Relaxed structures from a DFT study of the reaction SiH2Cl* → SiHCl* + H* (decomposition of an adsorbed fragment; the group's H moves to a surface Si atom that is three or more bonds from its site, and its Si atom bonds to a surface Ge atom that is two bonds from its site) at the two atoms of one dimer (Si-SiH2Cl and Si-Cl) on otherwise clean Si(001)-2×1, with one Ge atom in the nearest like top site that isn't bonded to the site

They can include metastable forms and reference structures, such as a clean host or a free molecule. Learned potentials proposed many of the starting structures, and made any amorphous part.

A slab (Cl2GeH34Si112), relaxed in r2SCAN+rVV10 with the first 64 atoms held:
149
Lattice="15.3748 0 0 0 15.3748 0 0 0 25" pbc="T T F"
H 1.922 0.789 6
H 5.766 0.789 6
H 9.609 0.789 6
H 13.453 0.789 6
H 1.922 3.055 6
H 5.766 3.055 6
H 9.609 3.055 6
H 13.453 3.055 6
H 1.922 4.633 6
H 5.766 4.633 6
H 9.609 4.633 6
H 13.453 4.633 6
H 1.922 6.899 6
H 5.766 6.899 6
H 9.609 6.899 6
H 13.453 6.899 6
H 1.922 8.476 6
H 5.766 8.476 6
H 9.609 8.476 6
H 13.453 8.476 6
H 1.922 10.742 6
H 5.766 10.742 6
H 9.609 10.742 6
H 13.453 10.742 6
H 1.922 12.32 6
H 5.766 12.32 6
H 9.609 12.32 6
H 13.453 12.32 6
H 1.922 14.586 6
H 5.766 14.586 6
H 9.609 14.586 6
H 13.453 14.586 6
Si 1.922 1.922 6.968
Si 5.766 1.922 6.968
Si 9.609 1.922 6.968
Si 13.453 1.922 6.968
Si 1.922 5.766 6.968
Si 5.766 5.766 6.968
Si 9.609 5.766 6.968
Si 13.453 5.766 6.968
Si 1.922 9.609 6.968
Si 5.766 9.609 6.968
Si 9.609 9.609 6.968
Si 13.453 9.609 6.968
Si 1.922 13.453 6.968
Si 5.766 13.453 6.968
Si 9.609 13.453 6.968
Si 13.453 13.453 6.968
Si 0 1.922 8.327
Si 3.844 1.922 8.327
Si 7.687 1.922 8.327
Si 11.531 1.922 8.327
Si 0 5.766 8.327
Si 3.844 5.766 8.327
Si 7.687 5.766 8.327
Si 11.531 5.766 8.327
Si 0 9.609 8.327
Si 3.844 9.609 8.327
Si 7.687 9.609 8.327
Si 11.531 9.609 8.327
Si 0 13.453 8.327
Si 3.844 13.453 8.327
Si 7.687 13.453 8.327
Si 11.531 13.453 8.327
Si 7.677 -0.001 9.702
Si 15.348 -0.001 9.694
Si 7.636 3.846 9.688
Si 11.524 3.849 9.694
Si 15.32 3.844 9.683
Si 3.872 3.85 9.7
Si 3.892 7.68 9.669
Si 7.663 7.682 9.669
Si 11.594 7.674 9.665
Si 15.349 7.685 9.672
Si 3.861 11.535 9.684
Si 7.646 11.536 9.677
Si 11.57 11.547 9.662
Si 15.33 11.534 9.681
Si 3.91 15.371 9.691
Si 11.558 15.367 9.712
Si 1.937 7.687 10.928
Si 9.638 7.654 10.907
Si 9.618 11.568 10.914
Si 1.951 15.372 10.946
Si 1.896 3.842 10.961
Si 9.567 3.874 10.991
Si 1.901 11.529 10.964
Si 9.611 15.358 11.026
Si 13.419 3.829 11.118
Si 5.774 7.667 11.106
Si 13.476 7.687 11.12
Si 5.747 11.554 11.112
Si 13.441 11.553 11.116
Si 5.761 3.844 11.159
Si 5.8 15.364 11.16
Si 13.462 15.365 11.153
Si 9.717 9.608 12.115
Si 1.923 1.917 12.283
Si 9.58 1.945 12.312
Si 1.903 5.788 12.27
Si 9.531 5.807 12.329
Si 1.93 9.583 12.277
Si 1.924 13.454 12.287
Si 5.78 9.611 12.446
Si 9.601 13.408 12.361
Si 13.443 1.923 12.544
Si 13.431 5.754 12.501
Si 13.455 9.625 12.488
Si 5.776 1.916 12.566
Si 5.817 5.776 12.565
Si 5.78 13.436 12.581
Si 13.424 13.446 12.566
Si 7.881 9.61 13.484
Si 3.763 5.787 13.748
Si 11.444 9.682 13.699
Si 3.746 1.794 13.816
Si 11.429 1.855 13.818
Si 0.093 2.008 13.796
Si 0.056 5.637 13.778
Si 11.419 5.811 13.762
Si 3.795 9.586 13.753
Si 0.071 9.741 13.767
Si 0.091 13.35 13.797
Si 11.411 13.417 13.846
Si 3.746 13.569 13.814
Si 7.778 2.032 13.853
Si 7.786 5.787 13.94
Si 7.77 13.311 13.919
Si 2.828 3.801 14.529
Si 2.849 11.56 14.542
Si 0.984 15.364 14.539
Si 10.496 3.842 14.591
Si 0.756 7.69 14.558
Si 8.658 15.371 14.579
Si 10.8 7.775 14.912
Si 3.096 7.688 14.963
Si 8.395 7.881 14.979
Si 8.54 11.298 14.989
Si 10.932 11.478 15.107
Si 10.883 15.347 15.129
Si 0.608 3.832 15.238
Si 0.624 11.53 15.242
Si 3.207 15.369 15.28
Ge 8.227 3.87 15.438
H 3.445 7.672 16.407
Si 7.835 9.622 16.563
Cl 11.61 7.772 16.834
Cl 5.76 9.688 16.778
H 8.362 9.588 17.955

A slab (Cl2GeH34Si112), relaxed in r2SCAN+rVV10 with the first 64 atoms held:
149
Lattice="15.3748 0 0 0 15.3748 0 0 0 25" pbc="T T F"
H 1.922 0.789 6
H 5.766 0.789 6
H 9.609 0.789 6
H 13.453 0.789 6
H 1.922 3.055 6
H 5.766 3.055 6
H 9.609 3.055 6
H 13.453 3.055 6
H 1.922 4.633 6
H 5.766 4.633 6
H 9.609 4.633 6
H 13.453 4.633 6
H 1.922 6.899 6
H 5.766 6.899 6
H 9.609 6.899 6
H 13.453 6.899 6
H 1.922 8.476 6
H 5.766 8.476 6
H 9.609 8.476 6
H 13.453 8.476 6
H 1.922 10.742 6
H 5.766 10.742 6
H 9.609 10.742 6
H 13.453 10.742 6
H 1.922 12.32 6
H 5.766 12.32 6
H 9.609 12.32 6
H 13.453 12.32 6
H 1.922 14.586 6
H 5.766 14.586 6
H 9.609 14.586 6
H 13.453 14.586 6
Si 1.922 1.922 6.968
Si 5.766 1.922 6.968
Si 9.609 1.922 6.968
Si 13.453 1.922 6.968
Si 1.922 5.766 6.968
Si 5.766 5.766 6.968
Si 9.609 5.766 6.968
Si 13.453 5.766 6.968
Si 1.922 9.609 6.968
Si 5.766 9.609 6.968
Si 9.609 9.609 6.968
Si 13.453 9.609 6.968
Si 1.922 13.453 6.968
Si 5.766 13.453 6.968
Si 9.609 13.453 6.968
Si 13.453 13.453 6.968
Si 0 1.922 8.327
Si 3.844 1.922 8.327
Si 7.687 1.922 8.327
Si 11.531 1.922 8.327
Si 0 5.766 8.327
Si 3.844 5.766 8.327
Si 7.687 5.766 8.327
Si 11.531 5.766 8.327
Si 0 9.609 8.327
Si 3.844 9.609 8.327
Si 7.687 9.609 8.327
Si 11.531 9.609 8.327
Si 0 13.453 8.327
Si 3.844 13.453 8.327
Si 7.687 13.453 8.327
Si 11.531 13.453 8.327
Si 3.897 0.003 9.685
Si 7.651 0.004 9.689
Si 11.55 0.006 9.709
Si 15.34 -0.001 9.693
Si 3.873 3.835 9.683
Si 7.644 3.839 9.684
Si 11.583 3.832 9.66
Si 15.338 3.841 9.669
Si 3.886 7.694 9.667
Si 7.653 7.689 9.669
Si 11.593 7.702 9.673
Si 15.352 7.693 9.685
Si 3.876 11.529 9.699
Si 7.648 11.528 9.704
Si 11.545 11.523 9.696
Si 15.316 11.531 9.678
Si 1.941 0.001 10.942
Si 1.907 3.845 10.94
Si 9.63 3.813 10.906
Si 1.944 7.691 10.941
Si 9.624 7.717 10.902
Si 1.894 11.534 10.939
Si 9.583 0.023 10.995
Si 9.596 11.504 10.998
Si 5.75 3.821 11.138
Si 13.458 3.838 11.109
Si 5.764 7.698 11.106
Si 13.473 7.704 11.14
Si 13.434 11.528 11.136
Si 5.778 0.009 11.152
Si 5.764 11.526 11.171
Si 13.451 15.369 11.153
Si 9.699 5.767 12.123
Si 1.921 1.925 12.268
Si 9.553 1.963 12.331
Si 1.941 5.768 12.266
Si 1.905 9.614 12.267
Si 9.586 9.562 12.335
Si 1.915 13.454 12.269
Si 9.593 13.452 12.298
Si 13.464 1.932 12.535
Si 5.741 5.772 12.477
Si 13.5 5.758 12.501
Si 5.777 1.921 12.594
Si 5.752 9.583 12.569
Si 13.429 9.621 12.564
Si 13.443 13.441 12.558
Si 5.76 13.463 12.566
Si 7.859 5.767 13.49
Si 11.46 5.759 13.679
Si 3.73 1.814 13.808
Si 0.107 2.041 13.804
Si 11.434 1.981 13.782
Si 0.121 5.655 13.787
Si 3.754 5.878 13.804
Si 3.716 9.5 13.803
Si 0.087 9.73 13.803
Si 11.393 9.655 13.828
Si 0.099 13.343 13.805
Si 11.416 13.339 13.825
Si 7.782 13.55 13.832
Si 3.727 13.568 13.809
Si 7.787 1.897 13.914
Si 7.747 9.487 13.897
Si 0.974 0.003 14.536
Si 2.864 3.851 14.539
Si 0.969 7.696 14.518
Si 2.849 11.535 14.54
Si 8.678 11.523 14.587
Si 10.512 15.36 14.559
Si 10.838 7.642 14.929
Si 10.827 3.914 14.976
Ge 8.388 4.011 15.035
Si 8.435 7.466 14.996
Si 10.895 11.505 15.242
Si 3.195 0.004 15.267
Si 8.307 0.004 15.26
Si 0.635 3.855 15.265
Si 3.184 7.689 15.25
Si 0.626 11.534 15.267
H 11.408 3.941 16.348
Si 7.833 5.792 16.63
Cl 11.605 7.529 16.865
Cl 5.791 5.789 16.974
H 8.474 5.806 17.973

A slab (Cl2GeH34Si112), relaxed in r2SCAN+rVV10 with the first 64 atoms held:
149
Lattice="15.3748 0 0 0 15.3748 0 0 0 25" pbc="T T F"
H 1.922 0.789 6
H 5.766 0.789 6
H 9.609 0.789 6
H 13.453 0.789 6
H 1.922 3.055 6
H 5.766 3.055 6
H 9.609 3.055 6
H 13.453 3.055 6
H 1.922 4.633 6
H 5.766 4.633 6
H 9.609 4.633 6
H 13.453 4.633 6
H 1.922 6.899 6
H 5.766 6.899 6
H 9.609 6.899 6
H 13.453 6.899 6
H 1.922 8.476 6
H 5.766 8.476 6
H 9.609 8.476 6
H 13.453 8.476 6
H 1.922 10.742 6
H 5.766 10.742 6
H 9.609 10.742 6
H 13.453 10.742 6
H 1.922 12.32 6
H 5.766 12.32 6
H 9.609 12.32 6
H 13.453 12.32 6
H 1.922 14.586 6
H 5.766 14.586 6
H 9.609 14.586 6
H 13.453 14.586 6
Si 1.922 1.922 6.968
Si 5.766 1.922 6.968
Si 9.609 1.922 6.968
Si 13.453 1.922 6.968
Si 1.922 5.766 6.968
Si 5.766 5.766 6.968
Si 9.609 5.766 6.968
Si 13.453 5.766 6.968
Si 1.922 9.609 6.968
Si 5.766 9.609 6.968
Si 9.609 9.609 6.968
Si 13.453 9.609 6.968
Si 1.922 13.453 6.968
Si 5.766 13.453 6.968
Si 9.609 13.453 6.968
Si 13.453 13.453 6.968
Si 0 1.922 8.327
Si 3.844 1.922 8.327
Si 7.687 1.922 8.327
Si 11.531 1.922 8.327
Si 0 5.766 8.327
Si 3.844 5.766 8.327
Si 7.687 5.766 8.327
Si 11.531 5.766 8.327
Si 0 9.609 8.327
Si 3.844 9.609 8.327
Si 7.687 9.609 8.327
Si 11.531 9.609 8.327
Si 0 13.453 8.327
Si 3.844 13.453 8.327
Si 7.687 13.453 8.327
Si 11.531 13.453 8.327
Si 7.677 -0.001 9.701
Si 15.348 -0.001 9.693
Si 3.87 3.849 9.699
Si 7.636 3.845 9.688
Si 11.528 3.849 9.694
Si 15.322 3.845 9.686
Si 3.887 7.679 9.667
Si 7.664 7.682 9.669
Si 11.594 7.675 9.667
Si 15.349 7.685 9.674
Si 3.859 11.535 9.681
Si 7.648 11.535 9.677
Si 11.572 11.546 9.664
Si 15.332 11.533 9.684
Si 3.906 15.372 9.689
Si 11.56 15.367 9.711
Si 1.948 -0.001 10.946
Si 1.935 7.688 10.933
Si 9.638 7.655 10.91
Si 9.62 11.564 10.918
Si 1.898 3.843 10.965
Si 9.569 3.871 10.987
Si 1.904 11.531 10.968
Si 9.613 15.359 11.024
Si 13.422 3.831 11.122
Si 5.77 7.663 11.1
Si 13.476 7.686 11.123
Si 5.746 11.556 11.106
Si 13.443 11.551 11.12
Si 5.758 3.841 11.154
Si 5.796 15.367 11.155
Si 13.463 15.366 11.153
Si 9.719 9.607 12.127
Si 1.922 1.918 12.284
Si 9.58 1.944 12.311
Si 1.903 5.789 12.275
Si 9.534 5.802 12.323
Si 1.93 9.587 12.28
Si 1.923 13.458 12.286
Si 5.775 9.61 12.433
Si 9.598 13.408 12.359
Si 13.444 1.923 12.546
Si 13.436 5.756 12.509
Si 13.465 9.622 12.494
Si 5.772 1.916 12.563
Si 5.811 5.773 12.556
Si 5.77 13.44 12.571
Si 13.429 13.446 12.567
Si 7.868 9.602 13.478
Si 3.765 5.787 13.748
Si 3.799 9.592 13.75
Si 11.451 9.659 13.706
Si 3.744 1.795 13.815
Si 11.428 1.854 13.817
Si 0.094 2.008 13.798
Si 7.774 2.031 13.848
Si 0.064 5.645 13.786
Si 11.419 5.807 13.764
Si 0.082 9.736 13.775
Si 0.094 13.354 13.799
Si 11.413 13.434 13.845
Si 3.743 13.576 13.812
Si 7.781 5.777 13.92
Si 7.758 13.315 13.903
Si 2.83 3.802 14.528
Si 2.852 11.567 14.537
Si 0.987 15.367 14.538
Si 10.493 3.839 14.589
Si 0.764 7.691 14.588
Si 8.65 15.37 14.574
Si 10.79 7.762 14.927
Si 3.112 7.692 14.964
Si 8.388 7.857 14.964
Si 8.499 11.306 14.988
Si 10.886 11.481 15.053
Si 10.875 15.353 15.137
Si 0.612 3.833 15.236
Si 0.631 11.532 15.241
Si 3.209 15.373 15.282
Ge 8.222 3.87 15.432
H 6.125 9.626 16.176
H 3.505 7.69 16.4
Si 7.604 9.603 16.409
Cl 11.594 7.763 16.845
Cl 7.887 9.578 18.455

A slab (Cl2GeH34Si112), relaxed in r2SCAN+rVV10 with the first 64 atoms held:
149
Lattice="15.3748 0 0 0 15.3748 0 0 0 25" pbc="T T F"
H 1.922 0.789 6
H 5.766 0.789 6
H 9.609 0.789 6
H 13.453 0.789 6
H 1.922 3.055 6
H 5.766 3.055 6
H 9.609 3.055 6
H 13.453 3.055 6
H 1.922 4.633 6
H 5.766 4.633 6
H 9.609 4.633 6
H 13.453 4.633 6
H 1.922 6.899 6
H 5.766 6.899 6
H 9.609 6.899 6
H 13.453 6.899 6
H 1.922 8.476 6
H 5.766 8.476 6
H 9.609 8.476 6
H 13.453 8.476 6
H 1.922 10.742 6
H 5.766 10.742 6
H 9.609 10.742 6
H 13.453 10.742 6
H 1.922 12.32 6
H 5.766 12.32 6
H 9.609 12.32 6
H 13.453 12.32 6
H 1.922 14.586 6
H 5.766 14.586 6
H 9.609 14.586 6
H 13.453 14.586 6
Si 1.922 1.922 6.968
Si 5.766 1.922 6.968
Si 9.609 1.922 6.968
Si 13.453 1.922 6.968
Si 1.922 5.766 6.968
Si 5.766 5.766 6.968
Si 9.609 5.766 6.968
Si 13.453 5.766 6.968
Si 1.922 9.609 6.968
Si 5.766 9.609 6.968
Si 9.609 9.609 6.968
Si 13.453 9.609 6.968
Si 1.922 13.453 6.968
Si 5.766 13.453 6.968
Si 9.609 13.453 6.968
Si 13.453 13.453 6.968
Si 0 1.922 8.327
Si 3.844 1.922 8.327
Si 7.687 1.922 8.327
Si 11.531 1.922 8.327
Si 0 5.766 8.327
Si 3.844 5.766 8.327
Si 7.687 5.766 8.327
Si 11.531 5.766 8.327
Si 0 9.609 8.327
Si 3.844 9.609 8.327
Si 7.687 9.609 8.327
Si 11.531 9.609 8.327
Si 0 13.453 8.327
Si 3.844 13.453 8.327
Si 7.687 13.453 8.327
Si 11.531 13.453 8.327
Si 7.672 -0.001 9.701
Si 15.349 -0.001 9.69
Si 3.867 3.845 9.695
Si 7.633 3.846 9.691
Si 11.534 3.85 9.699
Si 15.322 3.844 9.686
Si 3.883 7.679 9.667
Si 7.66 7.682 9.673
Si 11.598 7.675 9.669
Si 15.353 7.685 9.674
Si 3.857 11.539 9.676
Si 7.643 11.535 9.676
Si 11.576 11.545 9.667
Si 15.333 11.534 9.682
Si 3.906 15.372 9.686
Si 11.563 15.368 9.708
Si 1.948 0 10.94
Si 1.936 7.685 10.936
Si 9.639 7.653 10.908
Si 9.616 11.563 10.911
Si 1.9 3.844 10.96
Si 9.569 3.87 10.988
Si 1.907 11.527 10.96
Si 9.613 15.363 11.014
Si 13.427 3.84 11.134
Si 5.764 7.662 11.103
Si 13.479 7.684 11.126
Si 13.448 11.545 11.128
Si 5.739 11.554 11.106
Si 5.752 3.844 11.156
Si 5.791 15.372 11.154
Si 13.464 15.37 11.151
Si 9.706 9.607 12.128
Si 1.919 1.914 12.278
Si 9.583 1.944 12.313
Si 1.884 5.777 12.27
Si 9.533 5.801 12.329
Si 1.91 9.594 12.271
Si 9.593 13.411 12.345
Si 1.919 13.458 12.273
Si 5.746 9.609 12.438
Si 13.462 5.761 12.531
Si 13.503 9.616 12.507
Si 5.759 1.918 12.567
Si 13.446 1.924 12.551
Si 5.785 5.773 12.564
Si 5.753 13.444 12.569
Si 13.439 13.45 12.564
Si 7.848 9.6 13.474
Si 11.465 9.614 13.689
Si 3.729 1.799 13.822
Si 11.427 1.843 13.826
Si 0.097 2.016 13.806
Si 7.769 2.029 13.847
Si 0.102 5.699 13.8
Si 3.732 5.8 13.755
Si 11.426 5.802 13.766
Si 3.765 9.571 13.758
Si 0.124 9.677 13.792
Si 0.1 13.356 13.803
Si 11.41 13.492 13.835
Si 3.726 13.58 13.816
Si 7.767 5.77 13.915
Si 7.748 13.335 13.891
Si 2.803 3.809 14.533
Si 2.821 11.562 14.525
Si 0.987 0 14.552
Si 8.672 0.003 14.572
Si 10.494 3.834 14.59
Si 0.677 7.689 14.899
Si 10.771 7.746 14.935
Si 10.818 11.489 14.914
Si 3.061 7.688 14.999
Si 8.373 7.854 14.957
Si 8.441 11.313 14.983
Si 0.592 3.851 15.229
Si 0.612 11.521 15.222
Si 10.891 15.365 15.205
Si 3.212 0.001 15.293
Ge 8.221 3.868 15.43
H 6.124 9.62 16.221
H 3.621 7.688 16.38
Si 7.605 9.591 16.419
Cl 11.555 7.781 16.86
Cl 7.948 9.58 18.454

A slab (Cl2GeH34Si112), relaxed in r2SCAN+rVV10 with the first 64 atoms held:
149
Lattice="15.3748 0 0 0 15.3748 0 0 0 25" pbc="T T F"
H 1.922 0.789 6
H 5.766 0.789 6
H 9.609 0.789 6
H 13.453 0.789 6
H 1.922 3.055 6
H 5.766 3.055 6
H 9.609 3.055 6
H 13.453 3.055 6
H 1.922 4.633 6
H 5.766 4.633 6
H 9.609 4.633 6
H 13.453 4.633 6
H 1.922 6.899 6
H 5.766 6.899 6
H 9.609 6.899 6
H 13.453 6.899 6
H 1.922 8.476 6
H 5.766 8.476 6
H 9.609 8.476 6
H 13.453 8.476 6
H 1.922 10.742 6
H 5.766 10.742 6
H 9.609 10.742 6
H 13.453 10.742 6
H 1.922 12.32 6
H 5.766 12.32 6
H 9.609 12.32 6
H 13.453 12.32 6
H 1.922 14.586 6
H 5.766 14.586 6
H 9.609 14.586 6
H 13.453 14.586 6
Si 1.922 1.922 6.968
Si 5.766 1.922 6.968
Si 9.609 1.922 6.968
Si 13.453 1.922 6.968
Si 1.922 5.766 6.968
Si 5.766 5.766 6.968
Si 9.609 5.766 6.968
Si 13.453 5.766 6.968
Si 1.922 9.609 6.968
Si 5.766 9.609 6.968
Si 9.609 9.609 6.968
Si 13.453 9.609 6.968
Si 1.922 13.453 6.968
Si 5.766 13.453 6.968
Si 9.609 13.453 6.968
Si 13.453 13.453 6.968
Si 0 1.922 8.327
Si 3.844 1.922 8.327
Si 7.687 1.922 8.327
Si 11.531 1.922 8.327
Si 0 5.766 8.327
Si 3.844 5.766 8.327
Si 7.687 5.766 8.327
Si 11.531 5.766 8.327
Si 0 9.609 8.327
Si 3.844 9.609 8.327
Si 7.687 9.609 8.327
Si 11.531 9.609 8.327
Si 0 13.453 8.327
Si 3.844 13.453 8.327
Si 7.687 13.453 8.327
Si 11.531 13.453 8.327
Si 7.677 -0.001 9.701
Si 15.349 0 9.693
Si 3.871 3.849 9.699
Si 7.636 3.846 9.689
Si 11.525 3.849 9.694
Si 15.321 3.844 9.685
Si 3.89 7.679 9.668
Si 7.663 7.681 9.669
Si 11.594 7.674 9.666
Si 15.349 7.685 9.673
Si 3.861 11.536 9.681
Si 7.648 11.536 9.678
Si 11.572 11.547 9.662
Si 15.332 11.534 9.682
Si 3.908 15.372 9.69
Si 11.559 15.367 9.712
Si 1.936 7.686 10.929
Si 9.638 7.652 10.907
Si 9.622 11.565 10.916
Si 1.949 15.373 10.948
Si 1.897 3.841 10.962
Si 9.567 3.874 10.993
Si 1.904 11.532 10.963
Si 9.611 15.359 11.026
Si 13.418 3.831 11.12
Si 5.772 7.665 11.104
Si 13.475 7.686 11.12
Si 5.747 11.555 11.109
Si 13.442 11.553 11.117
Si 5.759 3.843 11.157
Si 5.798 15.366 11.158
Si 13.463 15.367 11.153
Si 9.719 9.605 12.118
Si 1.922 1.917 12.283
Si 9.579 1.945 12.313
Si 1.903 5.787 12.269
Si 9.532 5.807 12.332
Si 1.935 9.586 12.271
Si 1.925 13.456 12.286
Si 5.776 9.61 12.44
Si 9.6 13.406 12.362
Si 13.445 1.924 12.545
Si 13.432 5.755 12.505
Si 13.463 9.623 12.488
Si 5.772 1.917 12.565
Si 5.812 5.775 12.563
Si 5.774 13.438 12.577
Si 13.432 13.447 12.565
Si 7.875 9.61 13.476
Si 3.761 5.785 13.747
Si 11.452 9.662 13.701
Si 3.744 1.795 13.816
Si 11.429 1.857 13.817
Si 0.095 2.008 13.797
Si 0.061 5.638 13.774
Si 11.42 5.81 13.769
Si 3.794 9.587 13.751
Si 0.084 9.741 13.757
Si 0.096 13.351 13.798
Si 11.417 13.432 13.842
Si 3.744 13.571 13.813
Si 7.774 2.034 13.851
Si 7.781 5.784 13.935
Si 7.764 13.317 13.913
Si 2.827 3.802 14.527
Si 2.852 11.561 14.538
Si 0.985 15.366 14.538
Si 8.653 0 14.577
Si 10.493 3.841 14.592
Si 0.753 7.69 14.562
Si 10.785 7.769 14.924
Si 3.092 7.688 14.959
Si 8.381 7.882 14.972
Si 8.515 11.3 14.984
Si 10.903 11.48 15.056
Si 10.878 15.353 15.133
Si 0.608 3.835 15.236
Si 0.628 11.527 15.239
Si 3.208 15.371 15.281
Ge 8.223 3.871 15.437
H 3.446 7.672 16.402
Si 7.822 9.621 16.559
Cl 5.749 9.691 16.781
Cl 11.547 7.766 16.865
H 8.358 9.592 17.948

A slab (Cl2GeH34Si112), relaxed in r2SCAN+rVV10 with the first 64 atoms held:
149
Lattice="15.3748 0 0 0 15.3748 0 0 0 25" pbc="T T F"
H 1.922 0.789 6
H 5.766 0.789 6
H 9.609 0.789 6
H 13.453 0.789 6
H 1.922 3.055 6
H 5.766 3.055 6
H 9.609 3.055 6
H 13.453 3.055 6
H 1.922 4.633 6
H 5.766 4.633 6
H 9.609 4.633 6
H 13.453 4.633 6
H 1.922 6.899 6
H 5.766 6.899 6
H 9.609 6.899 6
H 13.453 6.899 6
H 1.922 8.476 6
H 5.766 8.476 6
H 9.609 8.476 6
H 13.453 8.476 6
H 1.922 10.742 6
H 5.766 10.742 6
H 9.609 10.742 6
H 13.453 10.742 6
H 1.922 12.32 6
H 5.766 12.32 6
H 9.609 12.32 6
H 13.453 12.32 6
H 1.922 14.586 6
H 5.766 14.586 6
H 9.609 14.586 6
H 13.453 14.586 6
Si 1.922 1.922 6.968
Si 5.766 1.922 6.968
Si 9.609 1.922 6.968
Si 13.453 1.922 6.968
Si 1.922 5.766 6.968
Si 5.766 5.766 6.968
Si 9.609 5.766 6.968
Si 13.453 5.766 6.968
Si 1.922 9.609 6.968
Si 5.766 9.609 6.968
Si 9.609 9.609 6.968
Si 13.453 9.609 6.968
Si 1.922 13.453 6.968
Si 5.766 13.453 6.968
Si 9.609 13.453 6.968
Si 13.453 13.453 6.968
Si 0 1.922 8.327
Si 3.844 1.922 8.327
Si 7.687 1.922 8.327
Si 11.531 1.922 8.327
Si 0 5.766 8.327
Si 3.844 5.766 8.327
Si 7.687 5.766 8.327
Si 11.531 5.766 8.327
Si 0 9.609 8.327
Si 3.844 9.609 8.327
Si 7.687 9.609 8.327
Si 11.531 9.609 8.327
Si 0 13.453 8.327
Si 3.844 13.453 8.327
Si 7.687 13.453 8.327
Si 11.531 13.453 8.327
Si 7.672 -0.001 9.702
Si 15.351 0 9.69
Si 3.869 3.846 9.696
Si 7.632 3.846 9.692
Si 15.321 3.843 9.685
Si 11.531 3.85 9.7
Si 3.885 7.679 9.669
Si 7.658 7.681 9.673
Si 11.598 7.674 9.667
Si 15.353 7.684 9.673
Si 3.858 11.539 9.677
Si 7.641 11.535 9.676
Si 11.577 11.546 9.665
Si 15.335 11.535 9.681
Si 3.907 15.372 9.687
Si 11.563 15.368 9.709
Si 1.95 -0.002 10.941
Si 9.638 7.649 10.904
Si 1.935 7.684 10.935
Si 9.617 11.565 10.907
Si 1.899 3.843 10.957
Si 9.566 3.873 10.992
Si 1.908 11.527 10.96
Si 9.612 15.364 11.016
Si 13.425 3.839 11.131
Si 5.765 7.664 11.108
Si 13.48 7.683 11.122
Si 13.448 11.546 11.123
Si 5.74 11.552 11.111
Si 13.466 15.372 11.148
Si 5.753 3.847 11.16
Si 5.793 15.37 11.158
Si 9.7 9.606 12.115
Si 1.92 1.915 12.277
Si 9.582 1.945 12.315
Si 1.879 5.775 12.266
Si 9.529 5.806 12.336
Si 1.911 9.592 12.269
Si 9.593 13.41 12.347
Si 1.922 13.456 12.275
Si 5.744 9.608 12.449
Si 13.447 1.924 12.549
Si 13.46 5.76 12.526
Si 13.503 9.616 12.498
Si 5.759 1.919 12.569
Si 5.785 5.776 12.573
Si 5.757 13.44 12.575
Si 13.444 13.452 12.56
Si 7.853 9.605 13.475
Si 11.465 9.614 13.671
Si 3.73 1.798 13.823
Si 11.428 1.847 13.825
Si 0.097 2.014 13.805
Si 7.769 2.033 13.85
Si 0.095 5.695 13.794
Si 3.726 5.798 13.754
Si 11.427 5.805 13.766
Si 3.757 9.563 13.763
Si 0.12 9.677 13.784
Si 0.101 13.353 13.804
Si 11.416 13.499 13.828
Si 3.728 13.57 13.821
Si 7.768 5.778 13.931
Si 7.754 13.339 13.901
Si 2.801 3.806 14.532
Si 2.82 11.554 14.531
Si 0.99 15.371 14.547
Si 8.675 0.009 14.574
Si 10.496 3.838 14.591
Si 0.66 7.687 14.889
Si 10.771 7.755 14.924
Si 10.835 11.49 14.896
Si 3.038 7.68 14.998
Si 8.37 7.878 14.972
Si 8.458 11.308 14.979
Si 0.589 3.85 15.226
Si 0.607 11.516 15.223
Si 10.895 15.368 15.203
Si 3.213 15.371 15.29
Ge 8.225 3.869 15.435
H 3.57 7.662 16.387
Si 7.829 9.614 16.568
Cl 5.768 9.704 16.833
Cl 11.548 7.798 16.857
H 8.406 9.602 17.94
